Relaxed crystal structures

ZrFe4Zn (F-43m), relaxed in r2SCAN:
{"group": "F-43m", "cell": {"a": 6.912}, "sites": [["Zn", "4a", 0, 0, 0], ["Zr", "4c", 0.25, 0.25, 0.25], ["Fe", "16e", 0.6246, 0.6246, 0.6246]]}

ScMnFe4 (F-43m), relaxed in r2SCAN:
{"group": "F-43m", "cell": {"a": 6.951}, "sites": [["Mn", "4a", 0, 0, 0], ["Sc", "4c", 0.25, 0.25, 0.25], ["Fe", "16e", 0.6251, 0.6251, 0.6251]]}

HfMnFe4 (F-43m), relaxed in r2SCAN:
{"group": "F-43m", "cell": {"a": 6.848}, "sites": [["Mn", "4a", 0, 0, 0], ["Hf", "4c", 0.25, 0.25, 0.25], ["Fe", "16e", 0.6257, 0.6257, 0.6257]]}

LuYFe4 (F-43m), relaxed in r2SCAN:
{"group": "F-43m", "cell": {"a": 7.288}, "sites": [["Y", "4a", 0, 0, 0], ["Lu", "4c", 0.25, 0.25, 0.25], ["Fe", "16e", 0.6246, 0.6246, 0.6246]]}
